Relaxed structures: amorphous Hf67Y33 oxynitride with 22% N

A learned potential made each cell by melting and quenching, and DFT then relaxed it at 0 K.

A cell of the glass, with its volume free (Hf26N14O49Y12), relaxed in r2SCAN+rVV10:
101
Lattice="11.1922 0 0 0 11.1922 0 0 0 11.1922" pbc="T T T"
O 5.226 8.607 0.141
O 8.252 2.767 0.386
Y 1.05 5.573 0.52
Y 4.321 6.603 0.627
O 5.95 0.087 0.755
N 5.429 3.074 0.933
Hf 10.338 1.147 1.187
Y 7.121 9.428 1.201
Y 2.329 10.498 1.165
Hf 9.214 4.188 1.421
Hf 3.353 2.633 1.548
O 8.745 6.26 1.495
O 2.439 6.944 1.569
O 1.543 3.566 1.658
N 8.75 11.132 1.696
Y 7.128 1.541 1.945
O 5.896 6.282 2.194
N 0.432 11.119 2.225
O 10.906 5.443 2.385
N 10.137 2.66 2.498
N 3.246 0.907 2.6
Hf 5.759 4.362 2.643
O 7.692 3.816 2.846
N 8.341 8.563 3.043
O 5.689 9.249 3.031
Hf 9.849 9.976 3.05
O 3.793 4.054 3.078
O 11.113 8.313 3.078
Hf 9.604 6.954 3.237
O 2.785 9.678 3.242
Hf 0.594 3.897 3.437
Y 2.09 7.636 3.579
O 5.922 1.022 3.732
Hf 4.535 10.748 3.786
Hf 6.273 7.519 3.864
Hf 1.645 0.438 3.99
O 8.006 6.306 4.374
N 4.299 6.951 4.463
N 0.775 2.158 4.556
Hf 9.816 2.002 4.743
O 9.883 4.078 4.666
O 9.841 11.101 4.706
N 5.826 4.229 4.754
N 1.675 5.085 4.862
Hf 7.864 4.379 5.101
Hf 3.843 4.915 5.082
O 3.487 0.702 5.221
O 10.362 6.985 5.399
Y 5.384 2.101 5.584
O 7.936 2.408 5.629
O 1.157 10.57 5.721
O 2.043 7.718 5.824
O 4.685 9.682 5.754
O 6.687 7.878 5.863
O 3.541 3.284 6.297
Hf 0.783 6.184 6.312
Hf 4.014 7.787 6.344
Hf 8.664 7.405 6.407
Y 1.357 2.879 6.632
O 6.313 0.52 6.734
O 10.308 1.586 6.67
N 8.724 9.478 6.721
Hf 10.572 10.732 6.743
O 7.908 5.358 6.889
Hf 6.588 9.766 6.935
O 4.214 5.87 7.031
Y 2.983 10.795 7.055
O 11.173 4.53 7.166
O 1.578 0.963 7.985
Y 8.027 1.3 7.973
O 5.504 8.307 7.975
O 2.917 8.784 7.97
O 11.176 9.206 8.143
O 1.657 6.352 8.289
Y 6.302 6.176 8.379
Y 9.551 4.767 8.529
N 9.018 7.2 8.467
O 9.724 0.015 8.613
O 8.232 3.217 8.832
O 1.959 3.547 8.826
O 7.198 10.206 8.824
Hf 3.339 5.052 8.906
Hf 9.009 9.351 8.936
O 4.364 10.84 9.001
O 5.223 4.327 9.052
Hf 1.242 8.132 9.18
O 6.246 1.811 9.364
O 4.213 6.821 9.605
Hf 4.334 8.884 9.57
Hf 1.57 1.857 9.732
N 7.433 5.563 10.245
Hf 6.778 3.605 10.278
Hf 4.977 0.873 10.447
O 2.442 9.122 10.518
O 11.069 1.675 10.615
O 0.026 7.315 10.57
Hf 9.063 6.767 10.731
O 10.178 4.872 10.821
O 3.004 4.97 10.898
O 8.59 8.714 10.859
N 3.025 1.328 11.034

A cell of the glass, with its volume free (Hf24N13O48Y13), relaxed in r2SCAN+rVV10:
98
Lattice="10.8707 0 0 0 10.8707 0 0 0 10.8707" pbc="T T T"
O 8.531 3.278 0.07
N 0.532 4.966 0.15
Y 7.965 6.849 0.095
Y 4.453 6.453 0.187
O 1.435 10.395 0.185
N 6.694 10.469 0.333
N 3.503 2.219 0.407
O 2.252 7.637 0.619
Hf 8.059 1.078 0.925
N 3.971 10.272 0.945
Hf 10.428 3.438 1.258
N 3.212 4.844 1.279
O 5.896 4.834 1.314
Hf 2.029 1.151 1.401
O 6.055 7.564 1.453
O 8.689 5.473 1.62
N 6.248 2.112 1.652
Hf 4.44 3.364 1.94
Hf 7.515 3.803 2.069
Hf 2.737 9.123 2.051
Y 5.975 9.63 2.211
Y 1.616 5.983 2.325
O 0.924 2.457 2.448
O 8.296 10.6 2.46
N 8.96 2.413 2.567
O 10.763 4.696 2.923
O 10.637 7.498 2.872
N 1.319 10.394 2.897
O 3.384 7.325 3.013
O 3.574 1.769 3.122
Y 5.751 6.314 3.304
Y 10.053 9.553 3.274
Hf 9.335 6.091 3.471
O 7.894 7.6 3.701
O 3.92 9.905 3.662
O 4.705 4.276 3.798
O 7.454 4.864 3.844
Y 7.706 1.115 4.217
Y 10.854 3.061 4.43
O 1.666 5.929 4.546
O 6.38 10.165 4.461
Hf 2.309 0.118 4.561
Hf 4.164 2.639 4.908
O 1.936 2.077 4.978
Hf 3.245 7.218 5.134
N 5.255 7.611 5.155
N 8.954 10.007 5.184
O 9.7 5.27 5.311
Hf 7.505 8.601 5.398
O 9.233 2.026 5.453
O 6.19 2.59 5.629
Hf 4.777 9.771 5.649
N 2.696 9.079 5.812
O 0.651 0.049 5.92
Y 7.451 4.562 6.066
N 4.167 0.835 6.158
O 3.355 3.683 6.318
Hf 0.695 5.722 6.288
O 10.77 7.66 6.524
Hf 9.51 0.457 6.684
O 0.485 3.772 6.694
O 7.942 7.059 6.771
O 2.705 6.227 6.855
O 5.636 5.541 7.093
Hf 1.076 9.236 7.109
O 6.222 9.194 7.083
Y 1.867 1.96 7.182
O 7.551 0.681 7.308
Hf 5.753 1.602 7.562
O 8.126 3.506 7.837
Hf 3.816 4.787 7.859
Hf 6.067 7.289 8.031
O 9.896 9.654 8.046
O 10.559 1.637 8.099
Hf 9.456 7.413 8.215
O 0.114 5.908 8.305
O 5.308 3.382 8.432
O 1.763 10.833 8.371
O 2.538 3.319 8.68
O 1.66 8.245 8.745
Y 10.208 3.831 8.773
O 4.85 0.266 8.924
O 7.65 8.084 9.138
O 4.614 7.955 9.201
Y 7.47 10.264 9.152
O 8.612 5.511 9.286
Hf 7.091 3.94 9.456
O 2.918 5.631 9.566
Y 3.204 9.616 9.628
Hf 0.205 0.46 9.744
O 6.765 1.828 9.688
O 6.129 5.821 9.716
Hf 1.052 6.763 10.025
O 10.066 7.607 10.187
O 9.204 0.23 10.356
Hf 2.274 3.823 10.594
N 0.649 2.19 10.751
Hf 5.171 0.978 10.868

A cell of the glass, with its volume free (Hf26N14O49Y12), relaxed in r2SCAN+rVV10:
101
Lattice="11.026 0 0 0 11.026 0 0 0 11.026" pbc="T T T"
O 1.881 3.868 0.068
O 0.717 1.024 0.282
O 10.024 3.716 0.275
Y 7.547 8.461 0.396
Y 2.452 5.914 0.684
Y 6.676 1.036 0.985
O 4.343 4.627 1.003
O 7.237 6.095 1.115
Hf 10.14 0.169 1.156
O 3.214 1.849 1.268
Y 9.618 5.709 1.444
O 0.635 6.866 1.641
Y 1.115 2.653 1.835
O 2.882 10.228 1.789
O 8.906 7.782 1.988
O 0.035 9.598 1.977
O 8.367 10.578 2.176
O 6.233 8.464 2.365
O 5.566 0.009 2.513
O 10.363 1.491 2.71
Hf 3.711 0.713 2.937
O 7.653 2.426 2.853
O 1.603 4.444 2.927
Y 1.849 8.61 2.929
O 3.044 6.752 3.054
Hf 7.195 6.8 3.083
Y 4.027 4.41 3.18
O 1.799 1.23 3.449
Hf 9.646 8.86 3.546
N 8.74 5.423 3.642
Hf 8.551 0.837 3.754
O 4.488 2.408 3.785
O 5.537 5.922 3.871
Hf 6.203 9.67 4.055
Hf 1.167 5.826 4.347
Hf 8.018 3.667 4.427
N 10.96 7.624 4.466
N 7.954 8.181 4.56
N 9.977 10.556 4.75
Hf 0.333 1.115 4.759
O 4.179 10.983 4.799
N 6.961 0.376 4.987
Hf 4.18 7.019 4.972
O 2.638 8.482 4.982
O 2.971 5.307 5.206
N 9.3 2.169 5.327
O 6.292 3.415 5.411
Hf 9.304 6.519 5.639
N 5.24 8.684 5.6
Hf 5.105 1.665 5.662
O 0.963 2.686 5.822
N 0.065 5.253 5.907
O 1.54 0.158 6.121
O 8.581 4.549 6.277
Hf 3.398 9.775 6.441
O 3.704 2.933 6.502
Y 0.002 9.339 6.597
Hf 8.067 0.682 6.706
O 5.039 6.151 6.695
Hf 10.347 3.491 6.779
O 7.615 6.672 7.033
Y 6.535 4.631 7.229
O 3.901 0.57 7.329
Hf 3.432 4.819 7.273
O 6.246 1.511 7.396
Hf 2.113 1.846 7.372
Hf 6.308 8.27 7.41
O 2.587 6.683 7.482
N 10.144 7.362 7.526
O 1.897 9.16 7.656
O 9.703 10.72 7.655
N 7.217 10.086 7.841
Hf 0.694 6.023 8.043
O 0.127 2.018 8.155
N 1.777 4.089 8.167
N 4.574 9.146 8.244
O 8.46 1.881 8.524
N 10.135 4.6 8.719
Hf 5.446 10.969 8.681
O 4.747 4.408 8.824
Hf 8.77 6.408 8.809
Hf 2.889 8.007 9.135
O 7.489 4.796 9.232
O 2.402 1.709 9.428
O 6.931 7.459 9.436
Hf 8.639 10.923 9.358
Hf 0.567 3.305 9.647
N 1.324 6.772 9.852
Hf 8.41 3.171 10.073
O 2.002 9.443 10.349
O 4.578 0.675 10.413
O 6.88 10.49 10.387
Y 4.022 2.977 10.472
O 4.04 7.024 10.511
Y 5.779 5.672 10.57
O 9.365 6.989 10.606
O 9.576 9.774 10.674
O 6.536 2.925 10.85
Hf 2.609 0.194 10.981
O 8.79 1.265 11.008
Y 0.125 8.235 10.985

A cell of the glass, with its volume free (Hf25N14O47Y12), relaxed in r2SCAN+rVV10:
98
Lattice="10.9896 0 0 0 10.9896 0 0 0 10.9896" pbc="T T T"
O 1.659 8.846 0.11
O 1.01 3.929 0.17
O 5.445 6.56 0.398
O 2.086 6.205 0.495
O 3.72 3.546 0.801
Y 3.603 7.803 0.817
O 3.017 0.847 1.026
O 0.195 1.259 1.178
Y 5.161 0.268 1.291
Hf 1.481 10.537 1.335
O 8.668 2.097 1.446
Hf 10.472 3.175 1.379
Hf 6.797 7.918 1.447
Y 5.573 4.625 1.469
O 7.707 5.821 1.494
O 5.212 9.085 1.549
Hf 9.396 0.165 1.562
N 8.067 9.591 1.597
Hf 2.414 4.63 1.773
Y 0.403 7.478 1.772
O 10.677 9.592 1.973
O 3.868 6.179 2.455
O 2.36 8.834 2.477
O 6.473 1.113 2.749
O 1.133 3.221 2.688
N 9.617 4.096 3.103
O 1.255 5.805 3.186
O 4.099 0 3.277
O 1.404 0.09 3.367
O 6.515 4.179 3.507
Hf 8.336 5.79 3.518
N 9.812 7.152 3.478
O 7.155 7.596 3.454
O 9.386 0.466 3.609
Y 7.983 2.419 3.552
Hf 8.992 8.988 3.64
Y 2.793 1.82 3.653
N 3.421 4.06 3.794
Hf 0.302 4.321 4.277
Hf 3.035 6.162 4.319
Hf 2.899 9.689 4.272
Y 5.891 0.051 4.585
Hf 5.02 3.865 4.986
O 4.724 9.141 5.007
Y 0.087 0.488 5.119
O 4.522 1.843 5.055
O 2.223 7.918 5.12
O 10.449 9.338 5.215
O 7.77 9.426 5.3
O 7.305 1.719 5.436
O 0.929 2.655 5.367
O 7.651 5.764 5.506
O 2.447 0.311 5.623
Y 6.12 7.551 5.554
N 4.535 5.859 5.661
O 9.985 4.288 5.971
O 1.551 5.327 5.965
Y 0.653 7.526 6.54
O 9.615 0.572 6.943
Hf 9.173 9.332 6.922
O 5.567 0.407 6.969
Hf 3.765 1.277 6.97
N 4.345 3.411 7.032
O 9.422 7.326 7.006
Hf 7.589 1.016 7.243
Hf 0.585 3.718 7.231
Hf 8.742 5.47 7.202
Hf 3.524 5.217 7.45
O 5.837 7.862 7.676
N 0.136 9.477 8.025
O 3.187 10.501 8.055
N 7.727 10.041 8.161
O 0.686 2.026 8.309
O 10.494 5.06 8.361
N 7.38 2.546 8.475
O 1.755 7.137 8.471
Y 5.235 9.811 8.506
O 2.002 4.31 8.555
Hf 10.705 0.335 8.849
Hf 5.463 3.354 8.93
N 7.552 5.497 8.855
O 4.076 1.866 9.084
N 4.652 5.214 9.075
Hf 2.033 9.199 9.142
Hf 5.974 6.747 9.324
O 3.967 8.463 9.69
Hf 0.942 5.732 9.85
O 1.317 0.079 10.064
Hf 7.885 9.828 10.196
N 9.206 0.493 10.318
Y 2.318 2.191 10.325
O 6.164 10.77 10.347
Hf 8.071 2.368 10.398
N 7.546 7.81 10.435
Hf 8.652 5.949 10.623
O 9.294 3.894 10.752
O 6.284 3.099 10.932
N 10.464 6.668 10.859

A cell of the glass, with its volume free (Hf24N13O48Y13), relaxed in r2SCAN+rVV10:
98
Lattice="10.9803 0 0 0 10.9803 0 0 0 10.9803" pbc="T T T"
O 10.084 0.6 0.047
O 10.936 8.408 0.006
O 6.928 5.159 0.101
O 9.866 5.855 0.207
O 4.322 0.37 0.325
O 6.781 1.804 0.319
O 2.109 5.072 0.257
O 1.784 10.175 0.251
O 9.432 3.21 0.399
Hf 9.116 7.821 0.646
N 2.69 7.617 1.042
Y 0.564 3.518 1.062
Y 6.611 10.529 1.062
Hf 2.441 0.863 1.234
O 4.597 4.908 1.225
Hf 5.868 6.825 1.193
Hf 8.525 4.726 1.279
Hf 5.456 2.844 1.49
O 5.256 8.848 1.511
N 8.563 9.621 1.687
Hf 1.106 8.634 1.794
Hf 9.869 0.308 1.961
O 7.812 6.748 2.022
Hf 2.949 5.841 2.118
N 0.727 1.469 2.443
O 3.713 2.126 2.412
O 10.512 7.386 2.378
O 6.861 3.888 2.534
O 6.009 0.94 2.74
N 2.619 10.267 2.805
O 9.854 4.326 2.857
O 1.627 4.491 2.87
N 4.789 6.681 2.951
O 8.666 1.414 3.109
O 10.819 9.884 3.125
Hf 3.816 8.463 3.201
O 2.032 7.336 3.494
Y 8.857 8.388 3.639
Hf 4.187 0.505 3.81
Y 0.198 5.887 3.932
Y 6.089 5.282 4.11
Hf 1.106 0.196 4.199
Hf 9.527 2.888 4.356
Hf 7.164 0.66 4.493
O 4.099 4.338 4.607
Y 2.288 3.167 4.703
N 4.647 9.566 4.677
O 7.289 7.082 4.818
O 7.609 9.753 4.778
N 2.748 0.949 5.15
O 0.115 1.948 5.162
O 10.171 7.353 5.183
O 5.438 1.165 5.338
O 0.994 4.682 5.643
N 8.307 1.793 5.703
N 9.176 4.419 5.722
Hf 6.032 8.417 5.75
O 0.291 10.112 5.858
O 6.248 4.349 6.12
N 4.45 6.854 6.172
Hf 4.319 4.797 6.592
Y 8.478 6.485 6.585
Hf 10.949 8.342 6.79
Y 4.134 10.88 6.802
Y 10.017 0.765 6.872
Hf 7.726 3.315 7.019
O 2.916 3.403 7.1
O 6.197 10.035 7.061
Hf 10.776 4.388 7.196
O 9.113 8.649 7.303
O 10.624 6.307 7.685
N 6.59 7.538 7.69
O 9.597 2.724 7.954
O 0.862 0.941 8.23
O 8.119 5.018 8.24
Hf 4.334 7.362 8.151
O 3.793 9.231 8.445
O 3.801 1.228 8.508
O 6.844 2.2 8.513
O 5.156 5.086 8.49
O 0.928 8.501 8.501
Hf 7.511 9.354 8.537
Hf 2.071 2.378 8.725
O 9.076 10.842 8.672
O 2.8 6.171 8.808
O 0.864 4.035 8.905
Hf 6.911 6.234 9.308
Hf 5.399 1.4 9.676
Y 0.786 6.468 9.73
Y 0.219 10.255 9.67
O 6.382 10.541 9.821
Y 8.693 1.856 9.856
N 7.785 7.965 10.13
Hf 3.954 5.088 10.202
N 4.993 6.978 10.259
O 4.582 3.09 10.512
Y 3.798 9.159 10.715
O 1.842 2.151 10.76

A cell of the glass, with its volume free (Hf26N14O49Y12), relaxed in r2SCAN+rVV10:
101
Lattice="11.0206 0 0 0 11.0206 0 0 0 11.0206" pbc="T T T"
O 7.36 6.494 0.23
O 7.756 1.61 0.386
N 10.711 2.088 0.518
Hf 2.588 6.868 0.76
N 1.567 5.029 0.944
Hf 7.811 8.573 0.89
O 6.535 4.056 1.087
N 0.854 8.212 1.292
N 9.323 10.133 1.284
O 3.923 3.291 1.414
O 1.761 0.173 1.622
O 6.688 10.012 1.628
O 5.078 0.876 1.67
N 9.481 4.554 1.749
O 3.672 8.059 2.015
Hf 5.687 2.605 2.248
Hf 7.696 5.382 2.175
Y 10.7 6.565 2.17
Y 3.701 10.232 2.215
Hf 9.876 2.58 2.364
Hf 0.283 9.906 2.395
N 8.378 7.36 2.555
Hf 8.156 0.07 2.845
Y 2.452 4.033 2.863
O 3.803 5.716 2.94
N 7.755 2.122 3.147
N 10.178 0.692 3.326
O 2.095 9.325 3.528
O 1.193 6.068 3.606
O 0.279 3.24 3.703
Hf 2.804 7.312 3.859
O 10.503 8.795 3.872
N 4.788 3.052 4.012
N 7.071 4.958 4.119
O 7.657 9.902 4.342
O 4.47 10.632 4.346
Hf 8.747 8.172 4.404
Hf 5.026 5.104 4.555
O 2.241 1.214 4.662
Hf 0.257 1.505 4.973
O 4.51 7.279 5.026
Hf 7.563 2.879 5.053
Hf 4.345 1.491 5.203
O 2.783 4.862 5.25
Y 0.467 4.817 5.383
O 9.911 6.711 5.441
Y 2.35 10.068 5.508
Y 5.655 9.229 5.676
O 1.967 7.833 5.761
O 9.042 1.64 6.029
O 0.38 10.795 6.008
N 6.298 1.625 6.103
O 7.529 7.992 6.116
O 8.904 4.156 6.289
N 5.509 5 6.53
Y 7.576 5.871 6.459
N 0.486 2.822 6.618
Hf 0.174 7.562 6.8
O 3.606 2.155 6.934
O 3.926 9.925 6.907
Y 3.341 6.05 7.043
O 1.015 5.898 7.248
Hf 7.806 0.7 7.401
O 9.272 9.961 7.448
O 6.563 10.098 7.484
Y 5.375 3.19 7.756
Hf 9.758 3.148 7.869
Hf 0.046 10.874 7.948
Hf 2.016 2.774 8.083
O 1.01 9.055 8.061
O 9.78 7.258 8.234
O 7.516 2.478 8.375
O 4.48 7.449 8.362
Hf 7.882 8.863 8.402
O 3.371 4.287 8.538
O 7.256 6.834 8.516
O 1.773 0.774 8.557
O 9.769 1.266 8.669
Y 3.305 9.267 8.833
O 0.401 3.691 9.029
O 5.914 4.673 9.537
O 7.824 10.806 9.514
N 8.994 4.236 9.619
Hf 8.83 6.229 9.771
Hf 5.643 6.773 9.818
O 5.346 2.296 10.043
O 2.292 7.674 10.003
O 0.166 10.578 10.144
O 2.461 2.593 10.247
Y 0.19 8.303 10.184
O 8.894 8.436 10.19
Hf 7.276 3.296 10.306
O 6.187 8.73 10.272
Hf 4.034 3.914 10.565
O 3.53 10.667 10.589
Hf 9.393 0.533 10.75
Y 5.872 0.115 10.756
Hf 1.778 0.81 10.755
O 10.494 6.275 10.838
Hf 11.001 4.173 10.933
O 4.233 5.929 10.983
